Relaxed structures from a DFT study of these cases:
- tetrakis(dimethylamido)zirconium adsorbed on a full inhibitor layer of acetic acid (bound by AcOH → C2H3O2* + ½ H2; 6.7 per nm²) on bare Cu(111)
- the reaction Zr(NMe2)4 → C8H23N4Zr* + H* (by C-H scission; Zr(NMe2)4 = tetrakis(dimethylamido)zirconium) at a full inhibitor layer of acetic acid (bound by AcOH → C2H3O2* + ½ H2; 6.7 per nm²) on bare Cu(111)
- the reaction Zr(NMe2)4 → Zr(NMe2)3* + NMe2* (Zr(NMe2)4 = tetrakis(dimethylamido)zirconium) at a full inhibitor layer of acetic acid (bound by AcOH → C2H3O2* + ½ H2; 6.7 per nm²) on bare Cu(111)
- tetrakis(dimethylamido)zirconium adsorbed on a full inhibitor layer of acetic acid (bound by AcOH → C2H3O2* + ½ H2; 6.7 per nm²), less one molecule per cell, on bare Cu(111)
- the reaction Zr(NMe2)4 → Zr(NMe2)3* + NMe2* (Zr(NMe2)4 = tetrakis(dimethylamido)zirconium) at a full inhibitor layer of acetic acid (bound by AcOH → C2H3O2* + ½ H2; 6.7 per nm²), less one molecule per cell, on bare Cu(111)
- the reaction Zr(NMe2)4 → C8H23N4Zr* + H* (by C-H scission; Zr(NMe2)4 = tetrakis(dimethylamido)zirconium) at a full inhibitor layer of acetic acid (bound by AcOH → C2H3O2* + ½ H2; 6.7 per nm²), less one molecule per cell, on bare Cu(111)
- the reaction [C2H3O2]* + Zr(NMe2)4 → NMe2* + [C2H3O2]Zr(NMe2)3* (Zr(NMe2)4 = tetrakis(dimethylamido)zirconium) at a full inhibitor layer of acetic acid (bound by AcOH → C2H3O2* + ½ H2; 6.7 per nm²), less one molecule per cell, on bare Cu(111)

They can include metastable forms and reference structures, such as a clean host or a free molecule. Learned potentials proposed many of the starting structures, and made any amorphous part.

A slab (C28Cu108H54N4O20Zr), relaxed in r2SCAN+rVV10 with the first 54 atoms held:
215
Lattice="13.0813 0 0 -6.5407 11.3288 0 0 0 30" pbc="T T F"
Cu 2.907 0 6
Cu 7.267 0 6
Cu 11.628 0 6
Cu 0.727 1.259 6
Cu 5.087 1.259 6
Cu 9.448 1.259 6
Cu -1.454 2.518 6
Cu 2.907 2.518 6
Cu 7.267 2.518 6
Cu 0.727 3.776 6
Cu 5.087 3.776 6
Cu 9.448 3.776 6
Cu -1.454 5.035 6
Cu 2.907 5.035 6
Cu 7.267 5.035 6
Cu -3.634 6.294 6
Cu 0.727 6.294 6
Cu 5.087 6.294 6
Cu -1.454 7.553 6
Cu 2.907 7.553 6
Cu 7.267 7.553 6
Cu -3.634 8.811 6
Cu 0.727 8.811 6
Cu 5.087 8.811 6
Cu -5.814 10.07 6
Cu -1.453 10.07 6
Cu 2.907 10.07 6
Cu 1.454 0 8.056
Cu 5.814 0 8.056
Cu 10.174 0 8.056
Cu -0.727 1.259 8.056
Cu 3.634 1.259 8.056
Cu 7.994 1.259 8.056
Cu 1.454 2.518 8.056
Cu 5.814 2.518 8.056
Cu 10.174 2.518 8.056
Cu -0.727 3.776 8.056
Cu 3.634 3.776 8.056
Cu 7.994 3.776 8.056
Cu -2.907 5.035 8.056
Cu 1.454 5.035 8.056
Cu 5.814 5.035 8.056
Cu -0.727 6.294 8.056
Cu 3.634 6.294 8.056
Cu 7.994 6.294 8.056
Cu -2.907 7.553 8.056
Cu 1.454 7.553 8.056
Cu 5.814 7.553 8.056
Cu -5.087 8.811 8.056
Cu -0.727 8.811 8.056
Cu 3.634 8.811 8.056
Cu -2.907 10.07 8.056
Cu 1.454 10.07 8.056
Cu 5.814 10.07 8.056
Cu 2.18 8.779 10.045
Cu 8.714 0.017 10.095
Cu 2.17 1.249 10.146
Cu 6.536 1.233 10.062
Cu 4.333 2.516 10.119
Cu 8.731 2.48 10.082
Cu -2.146 3.745 10.109
Cu 6.503 3.759 10.05
Cu 4.335 5.026 10.147
Cu 8.72 5.022 10.054
Cu -2.192 6.265 10.109
Cu 2.143 6.259 10.138
Cu 6.514 6.295 10.068
Cu -0.012 7.524 10.14
Cu 4.35 7.528 10.119
Cu 8.721 7.542 10.077
Cu -2.168 8.806 10.104
Cu 6.524 8.809 10.09
Cu -4.381 10.049 10.119
Cu -0.016 10.062 10.076
Cu 4.359 10.063 10.115
Cu -2.196 11.299 10.105
Cu 10.89 1.238 10.159
Cu 0.013 2.482 10.185
Cu 2.174 3.772 10.16
Cu 0.004 4.999 10.164
Cu 6.534 11.315 10.179
Cu 5.087 1.254 12.043
Cu 7.273 2.542 12.022
Cu 9.416 3.759 12.038
Cu 7.26 5.004 12.004
Cu 7.274 0.014 12.149
Cu -1.509 5.013 12.141
Cu 9.357 6.224 12.107
Cu -1.485 7.534 12.145
Cu 7.268 7.536 12.058
Cu 2.871 7.562 12.068
Cu -3.607 8.775 12.096
Cu 0.726 8.819 12.09
Cu 5.04 8.796 12.119
Cu 2.868 10.092 12.063
Cu -3.598 11.271 12.119
Cu 2.939 2.501 12.177
Cu 11.606 2.498 12.185
Cu 0.749 3.744 12.218
Cu 5.115 3.76 12.158
Cu 2.919 5.073 12.223
Cu 0.655 6.314 12.239
Cu 5.142 6.283 12.173
Cu -1.405 10.018 12.182
Cu 7.261 9.976 12.189
Cu 5.022 11.301 12.202
Cu 0.747 1.171 12.256
Cu 9.387 1.308 12.276
H 1.493 10.057 13.002
O 6.144 0.938 13.71
O -2.696 8.103 13.858
O 2.689 7.632 13.983
O -3.592 11.078 14.049
O 11.623 2.329 14.122
O 2.997 2.662 14.131
O 5.632 3.819 14.073
O -1.558 5.167 14.078
O 5.895 6.046 14.051
O 8.918 6.436 14.078
O 5.096 8.727 14.065
O 7.29 9.161 14.092
O 11.402 0.098 14.171
O 0.961 0.759 14.216
O 0.997 3.675 14.167
O 3.135 5.457 14.193
O 0.269 6.448 14.231
O -0.991 10.188 14.244
O 8.833 1.362 14.342
H 8.356 3.987 14.258
C 5.687 0.058 14.542
C 5.855 4.923 14.634
C -3.439 7.337 14.557
C 1.962 0.176 14.705
C 11.56 1.223 14.719
C 2.038 3.233 14.718
C -0.641 5.736 14.731
C 2.927 6.602 14.666
C 6.181 8.912 14.658
H 10 3.78 14.839
C 8.95 3.62 15.102
H 1.86 9.217 15.056
C 8.712 2.163 15.286
H 2.964 10.68 15.369
H 4.659 1.462 15.69
C 2.154 10.039 15.707
C 5.315 0.609 15.878
H 8.71 4.195 15.991
C -3.466 7.584 16.036
C 6.096 4.901 16.118
C 11.68 1.282 16.216
C 2.128 3.378 16.216
C -0.678 5.514 16.219
C 2.984 6.809 16.154
H -4.267 8.302 16.211
C 6.141 8.789 16.158
C -4.516 11.318 16.199
H 6.208 0.985 16.377
H 6.314 3.887 16.445
H -0.49 4.452 16.387
H 6.915 5.574 16.373
H 3.745 7.562 16.358
H 6.104 7.726 16.405
H -2.528 8.024 16.371
H 0.183 8.727 16.381
H -4.027 10.374 16.428
H -0.403 1.649 16.45
O 8.417 1.771 16.484
H 1.803 4.375 16.5
H 2.025 7.203 16.49
H 5.229 9.256 16.531
H -1.722 11.19 16.489
H 1.035 0.032 16.645
H 2.636 0.783 16.626
H 10.97 1.994 16.636
H 3.146 3.199 16.563
H 5.196 5.253 16.624
H -1.673 5.729 16.605
H -3.701 6.671 16.582
H 7.005 9.237 16.637
H 11.541 0.302 16.676
H 1.452 2.668 16.694
H 3.211 5.895 16.693
H 0.065 6.111 16.744
N 1.589 10.247 16.828
C 0.524 9.333 17.227
H -0.316 9.906 17.621
H 0.89 8.693 18.034
H 10.503 3.967 18.13
H 3.427 8.954 18.088
Zr 8.584 0.72 18.305
H 6.647 3.069 18.389
H 8.772 3.725 18.393
H 5.08 2.258 18.478
C 9.761 3.526 18.816
H -0.999 2.288 18.918
N 9.976 2.108 19.002
C 6.054 2.371 18.982
N 6.734 1.103 19.115
C 3.43 9.189 19.153
N 2.799 10.458 19.393
H 4.477 9.178 19.497
H -1.542 11.293 19.507
H 11.474 0.791 19.644
C 11.287 1.862 19.554
H 2.918 8.369 19.682
H 9.831 4.077 19.767
C 5.985 0.186 19.946
H 5.866 2.838 19.96
H -0.022 10.57 20.063
H 11.405 2.317 20.551
C 2.756 10.766 20.812
H 5.803 0.6 20.95
H 8.837 0.417 20.989
H 3.761 10.798 21.259
H 2.169 10.02 21.368

A slab (C20Cu108H30O20), relaxed in r2SCAN+rVV10 with the first 54 atoms held:
178
Lattice="13.0813 0 0 -6.5407 11.3288 0 0 0 25" pbc="T T F"
Cu 2.907 0 6
Cu 7.267 0 6
Cu 11.628 0 6
Cu 0.727 1.259 6
Cu 5.087 1.259 6
Cu 9.448 1.259 6
Cu -1.454 2.518 6
Cu 2.907 2.518 6
Cu 7.267 2.518 6
Cu 0.727 3.776 6
Cu 5.087 3.776 6
Cu 9.448 3.776 6
Cu -1.454 5.035 6
Cu 2.907 5.035 6
Cu 7.267 5.035 6
Cu -3.634 6.294 6
Cu 0.727 6.294 6
Cu 5.087 6.294 6
Cu -1.454 7.553 6
Cu 2.907 7.553 6
Cu 7.267 7.553 6
Cu -3.634 8.811 6
Cu 0.727 8.811 6
Cu 5.087 8.811 6
Cu -5.814 10.07 6
Cu -1.453 10.07 6
Cu 2.907 10.07 6
Cu 1.454 0 8.056
Cu 5.814 0 8.056
Cu 10.174 0 8.056
Cu -0.727 1.259 8.056
Cu 3.634 1.259 8.056
Cu 7.994 1.259 8.056
Cu 1.454 2.518 8.056
Cu 5.814 2.518 8.056
Cu 10.174 2.518 8.056
Cu -0.727 3.776 8.056
Cu 3.634 3.776 8.056
Cu 7.994 3.776 8.056
Cu -2.907 5.035 8.056
Cu 1.454 5.035 8.056
Cu 5.814 5.035 8.056
Cu -0.727 6.294 8.056
Cu 3.634 6.294 8.056
Cu 7.994 6.294 8.056
Cu -2.907 7.553 8.056
Cu 1.454 7.553 8.056
Cu 5.814 7.553 8.056
Cu -5.087 8.811 8.056
Cu -0.727 8.811 8.056
Cu 3.634 8.811 8.056
Cu -2.907 10.07 8.056
Cu 1.454 10.07 8.056
Cu 5.814 10.07 8.056
Cu 2.168 8.79 10.046
Cu 4.346 0.004 10.11
Cu 6.518 1.239 10.126
Cu 10.904 1.239 10.116
Cu 2.168 1.259 10.146
Cu 8.71 2.49 10.057
Cu -2.155 3.738 10.099
Cu 6.511 3.745 10.089
Cu 8.711 5.028 10.062
Cu -2.198 6.268 10.109
Cu 2.138 6.253 10.136
Cu 6.514 6.295 10.072
Cu -0.029 7.511 10.122
Cu 4.347 7.52 10.107
Cu 8.715 7.547 10.082
Cu -2.175 8.808 10.087
Cu 6.526 8.806 10.093
Cu -4.375 10.055 10.112
Cu 0.008 10.064 10.074
Cu 4.374 10.058 10.091
Cu 2.157 11.326 10.093
Cu 0.014 2.484 10.181
Cu 4.346 2.502 10.16
Cu 2.179 3.776 10.166
Cu -0.004 4.997 10.153
Cu 4.33 5.021 10.159
Cu 6.54 11.314 10.176
Cu 9.414 3.761 12.016
Cu 7.252 5.026 12.03
Cu 2.865 7.577 12.041
Cu 2.888 10.057 12.033
Cu 9.454 1.24 12.099
Cu 7.263 2.561 12.108
Cu -1.532 5.003 12.126
Cu 9.36 6.236 12.115
Cu 7.276 7.549 12.081
Cu -3.593 8.792 12.1
Cu 0.725 8.776 12.064
Cu 5.044 8.784 12.104
Cu -1.412 10.048 12.066
Cu -3.611 11.282 12.111
Cu 5.102 1.257 12.205
Cu 2.912 2.526 12.178
Cu 11.601 2.486 12.182
Cu 0.721 3.749 12.207
Cu 5.098 3.773 12.175
Cu 0.626 6.292 12.229
Cu 5.13 6.293 12.171
Cu -1.499 7.544 12.156
Cu 7.259 9.985 12.182
Cu 0.755 11.269 12.178
Cu 5.04 11.286 12.184
Cu 0.737 1.173 12.266
Cu 2.901 5.115 12.274
O 8.161 1.59 13.616
O -0.334 10.334 13.774
O 2.467 7.873 13.908
O -2.643 8.169 13.914
O 5.918 6.059 14.027
O 5.067 8.683 14.048
O 7.26 9.119 14.05
O -3.635 11.015 14.029
O 11.277 0.065 14.132
O 11.46 2.296 14.116
O 2.932 2.751 14.105
O 5.475 3.866 14.1
O -1.648 5.113 14.056
O 8.951 6.504 14.059
O 0.949 0.759 14.225
O 5.341 1.023 14.181
O 0.915 3.721 14.156
O 3.021 5.727 14.233
O 0.145 6.443 14.186
H 8.073 4.032 14.55
C 5.741 4.965 14.646
C 2.722 6.88 14.649
C -3.424 7.403 14.574
C 6.15 8.9 14.633
C -0.801 11.243 14.575
C 1.968 0.193 14.703
C 11.388 1.183 14.707
C 1.971 3.305 14.703
C -0.75 5.719 14.701
C 8.327 1.919 14.904
H 9.722 3.532 14.872
C 8.679 3.359 15.158
O 8.234 1.093 15.786
C -0.862 10.861 16.017
C 5.868 4.989 16.143
C 2.688 7.164 16.122
C -3.529 7.632 16.051
C 6.129 8.866 16.135
H -1.616 10.075 16.105
C 2.135 0.139 16.196
C 11.436 1.22 16.209
C 2.09 3.472 16.192
H 8.554 3.591 16.214
C -0.783 5.535 16.192
H -4.256 8.433 16.188
H 3.506 7.849 16.344
H 0.102 10.461 16.322
H -0.474 4.507 16.386
H 6.784 5.509 16.424
H 1.759 7.683 16.354
H 2.898 0.871 16.465
H -0.694 1.667 16.499
H 3.105 3.262 16.52
H 5.867 3.978 16.544
H 1.809 4.488 16.456
H 5.022 5.547 16.55
H 6.245 7.827 16.451
H -2.576 7.955 16.466
H 5.168 9.23 16.492
H -4.028 10.492 16.494
H 11.336 0.225 16.632
H 5.413 0.386 16.634
H 10.635 1.855 16.587
H -1.803 5.636 16.559
H 9.186 6.741 16.556
H 6.934 9.458 16.563
H 1.208 0.37 16.716
H 1.394 2.796 16.693
H -0.119 6.226 16.705
H 2.788 6.265 16.724

A slab (C20Cu108H30O20), relaxed in r2SCAN+rVV10 with the first 54 atoms held:
178
Lattice="13.0813 0 0 -6.5407 11.3288 0 0 0 25" pbc="T T F"
Cu 2.907 0 6
Cu 7.267 0 6
Cu 11.628 0 6
Cu 0.727 1.259 6
Cu 5.087 1.259 6
Cu 9.448 1.259 6
Cu -1.454 2.518 6
Cu 2.907 2.518 6
Cu 7.267 2.518 6
Cu 0.727 3.776 6
Cu 5.087 3.776 6
Cu 9.448 3.776 6
Cu -1.454 5.035 6
Cu 2.907 5.035 6
Cu 7.267 5.035 6
Cu -3.634 6.294 6
Cu 0.727 6.294 6
Cu 5.087 6.294 6
Cu -1.454 7.553 6
Cu 2.907 7.553 6
Cu 7.267 7.553 6
Cu -3.634 8.811 6
Cu 0.727 8.811 6
Cu 5.087 8.811 6
Cu -5.814 10.07 6
Cu -1.453 10.07 6
Cu 2.907 10.07 6
Cu 1.454 0 8.056
Cu 5.814 0 8.056
Cu 10.174 0 8.056
Cu -0.727 1.259 8.056
Cu 3.634 1.259 8.056
Cu 7.994 1.259 8.056
Cu 1.454 2.518 8.056
Cu 5.814 2.518 8.056
Cu 10.174 2.518 8.056
Cu -0.727 3.776 8.056
Cu 3.634 3.776 8.056
Cu 7.994 3.776 8.056
Cu -2.907 5.035 8.056
Cu 1.454 5.035 8.056
Cu 5.814 5.035 8.056
Cu -0.727 6.294 8.056
Cu 3.634 6.294 8.056
Cu 7.994 6.294 8.056
Cu -2.907 7.553 8.056
Cu 1.454 7.553 8.056
Cu 5.814 7.553 8.056
Cu -5.087 8.811 8.056
Cu -0.727 8.811 8.056
Cu 3.634 8.811 8.056
Cu -2.907 10.07 8.056
Cu 1.454 10.07 8.056
Cu 5.814 10.07 8.056
Cu 2.168 1.246 10.134
Cu 6.535 1.243 10.091
Cu 10.904 1.238 10.119
Cu 0.007 2.486 10.143
Cu 4.352 2.484 10.097
Cu 8.726 2.508 10.082
Cu 2.178 3.744 10.087
Cu 6.544 3.749 10.08
Cu 10.902 3.758 10.124
Cu -0.014 5.006 10.097
Cu 4.343 5.031 10.099
Cu 8.713 5.034 10.129
Cu -2.209 6.271 10.122
Cu 2.158 6.275 10.081
Cu -0.028 7.537 10.051
Cu 4.356 7.545 10.129
Cu -2.206 8.801 10.122
Cu 2.185 8.791 10.054
Cu -4.386 10.045 10.142
Cu -0.021 10.057 10.051
Cu 4.393 10.058 10.111
Cu -2.193 11.318 10.107
Cu 2.171 11.327 10.092
Cu 6.504 6.284 10.15
Cu 8.681 7.53 10.168
Cu 6.541 8.775 10.165
Cu 6.542 11.309 10.184
Cu 0.736 8.813 12.014
Cu 9.415 1.19 12.132
Cu -1.426 2.492 12.136
Cu 2.969 2.519 12.145
Cu 7.253 2.459 12.109
Cu 0.747 3.763 12.128
Cu 5.086 3.769 12.059
Cu 9.462 3.773 12.123
Cu 2.854 5.034 12.092
Cu 7.232 4.972 12.096
Cu 0.684 6.327 12.064
Cu -1.448 7.552 12.096
Cu 2.824 7.573 12.092
Cu -1.429 10.053 12.111
Cu 2.889 10.052 12.053
Cu -3.598 11.306 12.104
Cu 0.745 11.258 12.106
Cu 0.775 1.232 12.243
Cu 5.128 1.286 12.15
Cu -1.449 4.984 12.156
Cu 4.959 6.256 12.217
Cu 9.449 6.255 12.202
Cu -3.615 8.779 12.169
Cu 5.031 8.787 12.165
Cu 7.249 9.996 12.208
Cu 5.04 11.32 12.207
Cu 7.202 7.447 12.283
O 8.743 2.541 13.556
O -0.383 7.188 13.801
O -0.341 10.489 13.796
O 1.655 4.511 13.864
O 3.02 0.044 14.015
O 6.828 4.727 13.982
O 2.546 7.516 14.024
O 5.563 1.28 14.111
O -1.357 2.452 14.072
O 3.246 2.963 14.107
O -1.131 5.106 14.118
O 4.232 6.047 14.143
O -3.316 8.67 14.099
O 5.018 8.886 14.11
O 7.077 9.769 14.146
O 11.308 0.259 14.156
O 1.09 1.162 14.221
O -3.506 6.441 14.169
O 6.933 6.943 14.256
C -0.699 6.191 14.548
C 5.885 0.158 14.554
C 2.384 3.736 14.577
C 2.089 0.552 14.691
C 11.557 1.372 14.696
C 6.775 5.776 14.693
C 3.379 6.823 14.664
C -3.454 7.579 14.71
C 6.027 9.352 14.703
C 8.732 2.403 14.894
H 8.835 4.497 15.263
O 8.347 1.383 15.422
H 10.347 3.676 15.396
C 9.285 3.582 15.631
C -0.494 6.378 16.019
C -0.648 11.214 16.022
C 2.131 3.729 16.053
C 2.244 0.41 16.181
C 11.622 1.416 16.199
H 1.286 3.056 16.216
C 6.558 5.565 16.166
H 0.578 6.317 16.205
C 3.351 6.954 16.162
C -3.603 7.665 16.206
C 5.982 9.385 16.206
H -1.54 10.623 16.242
H 6.129 4.58 16.34
H -0.812 7.375 16.321
H 0.233 10.624 16.27
H 1.843 4.712 16.41
H 4.058 7.74 16.422
H 8.442 7.948 16.403
H -4.141 10.682 16.4
H 12.321 0.661 16.547
H 3.141 0.948 16.488
H -1.151 2.4 16.543
H 2.37 7.281 16.503
H 5.008 9.739 16.539
H 5.886 0.812 16.589
H 10.637 1.172 16.602
H 2.998 3.354 16.594
H -1.005 5.604 16.587
H 5.909 6.336 16.569
H -2.96 8.447 16.607
H 6.129 8.369 16.576
H 6.772 10.012 16.608
H 1.384 0.789 16.727
H 9.132 3.458 16.702
H 7.518 5.627 16.68
H 3.656 6.035 16.654
H -3.395 6.71 16.686

A slab (C28Cu108H54N4O20Zr), relaxed in r2SCAN+rVV10 with the first 54 atoms held:
215
Lattice="13.0813 0 0 -6.5407 11.3288 0 0 0 30" pbc="T T F"
Cu 2.907 0 6
Cu 7.267 0 6
Cu 11.628 0 6
Cu 0.727 1.259 6
Cu 5.087 1.259 6
Cu 9.448 1.259 6
Cu -1.454 2.518 6
Cu 2.907 2.518 6
Cu 7.267 2.518 6
Cu 0.727 3.776 6
Cu 5.087 3.776 6
Cu 9.448 3.776 6
Cu -1.454 5.035 6
Cu 2.907 5.035 6
Cu 7.267 5.035 6
Cu -3.634 6.294 6
Cu 0.727 6.294 6
Cu 5.087 6.294 6
Cu -1.454 7.553 6
Cu 2.907 7.553 6
Cu 7.267 7.553 6
Cu -3.634 8.811 6
Cu 0.727 8.811 6
Cu 5.087 8.811 6
Cu -5.814 10.07 6
Cu -1.453 10.07 6
Cu 2.907 10.07 6
Cu 1.454 0 8.056
Cu 5.814 0 8.056
Cu 10.174 0 8.056
Cu -0.727 1.259 8.056
Cu 3.634 1.259 8.056
Cu 7.994 1.259 8.056
Cu 1.454 2.518 8.056
Cu 5.814 2.518 8.056
Cu 10.174 2.518 8.056
Cu -0.727 3.776 8.056
Cu 3.634 3.776 8.056
Cu 7.994 3.776 8.056
Cu -2.907 5.035 8.056
Cu 1.454 5.035 8.056
Cu 5.814 5.035 8.056
Cu -0.727 6.294 8.056
Cu 3.634 6.294 8.056
Cu 7.994 6.294 8.056
Cu -2.907 7.553 8.056
Cu 1.454 7.553 8.056
Cu 5.814 7.553 8.056
Cu -5.087 8.811 8.056
Cu -0.727 8.811 8.056
Cu 3.634 8.811 8.056
Cu -2.907 10.07 8.056
Cu 1.454 10.07 8.056
Cu 5.814 10.07 8.056
Cu 4.345 0.016 10.073
Cu 8.69 0.008 10.091
Cu 10.888 1.259 10.116
Cu 8.686 2.511 10.095
Cu 6.518 3.728 10.063
Cu -2.163 3.752 10.127
Cu -0.013 5.007 10.132
Cu 8.707 5.013 10.08
Cu 2.158 6.248 10.141
Cu -2.206 6.264 10.105
Cu 6.536 6.271 10.099
Cu -0.01 7.523 10.088
Cu 4.358 7.522 10.105
Cu 8.71 7.544 10.091
Cu -2.188 8.797 10.054
Cu 2.185 8.778 10.055
Cu 6.531 8.797 10.092
Cu -4.372 10.063 10.117
Cu 0.007 10.078 10.058
Cu 4.365 10.072 10.08
Cu 6.557 1.248 10.165
Cu 2.159 1.27 10.157
Cu -0.003 2.478 10.171
Cu 4.341 2.509 10.157
Cu 2.186 3.77 10.153
Cu 4.351 5.017 10.16
Cu 6.529 11.315 10.176
Cu 7.274 4.896 12.03
Cu 0.705 8.816 12.042
Cu -1.441 10.066 12
Cu 2.864 10.082 12.028
Cu 5.148 1.239 12.143
Cu 9.339 1.279 12.091
Cu 9.42 3.719 12.07
Cu 0.733 3.761 12.122
Cu 9.351 6.226 12.117
Cu 7.26 7.544 12.106
Cu -1.48 7.561 12.079
Cu 2.867 7.576 12.078
Cu -3.582 8.785 12.099
Cu 5.036 8.831 12.074
Cu -3.576 11.31 12.102
Cu 11.544 0.018 12.166
Cu 11.583 2.514 12.203
Cu 5.154 3.707 12.162
Cu -1.531 5.039 12.168
Cu 0.666 6.315 12.165
Cu 5.131 6.296 12.15
Cu 7.276 9.999 12.167
Cu 0.714 11.246 12.245
Cu 0.743 1.175 12.276
Cu 2.969 2.526 12.254
Cu 2.948 5.061 12.256
O 6.675 4.344 13.832
O -2.878 8.267 13.949
O 0.809 3.796 14.029
O 8.805 6.531 14.047
O 2.764 7.635 13.988
O 5.047 8.946 14
O 7.275 9.112 14.037
O -3.519 11.157 14.018
O 11.237 0.212 14.089
O -1.601 5.358 14.108
O 5.695 6.336 14.069
O 0.254 6.609 14.089
N 0.604 10.724 14.13
Cu 6.596 1.256 14.229
O 11.547 2.422 14.168
O 2.757 2.704 14.217
O 3.075 5.435 14.23
H -1.445 10.137 14.196
O 0.952 0.658 14.25
C 6.25 5.314 14.543
C -3.596 7.442 14.59
H -0.266 8.841 14.574
C 6.133 9.046 14.602
H 2.66 11.02 14.564
C 2.025 0.181 14.707
C 11.393 1.3 14.712
O 8.45 2.123 14.716
C 1.725 3.242 14.694
C -0.676 5.989 14.68
C 2.932 6.599 14.683
C -0.488 9.91 14.675
C 1.793 10.49 14.948
H 2.024 9.421 14.982
O 5.418 2.396 15.26
H 8.971 4.66 15.276
H 10.422 3.75 15.49
H -0.624 10.132 15.743
C 8.649 2.643 15.834
C 9.433 3.91 15.919
C 6.442 5.274 16.028
H 1.62 10.835 15.984
C -3.643 7.577 16.084
C 6.057 9.06 16.101
C 11.397 1.197 16.211
C 1.505 3.252 16.181
C -0.673 6.069 16.182
C 2.964 6.827 16.17
C -4.34 11.312 16.188
H 7.23 5.986 16.276
C 5.281 2.038 16.447
H 0.441 3.15 16.382
H 6.733 4.29 16.374
H 3.736 7.566 16.388
H 6.004 8.026 16.45
H 8.454 7.965 16.351
H -2.88 8.266 16.438
H 5.139 9.564 16.396
H -4.142 10.255 16.368
H 3.095 0.519 16.506
H 12.283 0.63 16.498
H 5.526 5.598 16.521
H -0.771 7.115 16.483
H 2.011 7.261 16.478
H 10.521 0.642 16.555
H 1.836 4.216 16.569
H -1.472 5.478 16.619
H 0.288 5.717 16.551
H -3.529 6.604 16.559
H 6.915 9.544 16.557
H 11.424 2.172 16.692
H 2.066 2.473 16.679
H 3.154 5.912 16.726
H 1.34 0.311 16.765
O 5.74 0.935 16.907
O 8.208 2.147 16.933
H 4.064 3.746 16.883
H 9.5 4.266 16.946
C 4.577 2.951 17.413
H -1.863 10.331 17.618
H 3.885 2.379 18.032
H 3.851 9.628 17.99
H 5.326 3.371 18.091
H 2.122 9.266 18.127
H -1.352 8.786 18.34
Zr 7.367 0.774 18.353
C -1.522 9.859 18.538
C 2.954 9.789 18.606
N 2.653 11.191 18.761
H 11.226 0.454 18.891
H 8.454 3.547 19.026
N -0.327 10.5 19.029
H -2.343 9.911 19.274
C 10.269 0.564 19.426
H 10.054 1.634 19.495
H 3.146 9.3 19.576
N 7.041 2.198 19.799
C 7.737 3.467 19.844
H 7.035 4.314 19.758
H 0.333 8.788 20.101
C 0.112 9.856 20.254
H 10.429 0.189 20.45
H 1.014 10.332 20.648
H 5.549 1.143 20.828
H 5.32 2.902 20.802
H 8.28 3.598 20.792
C 6.072 2.099 20.87
H -0.664 9.914 21.033
H 6.548 2.19 21.858
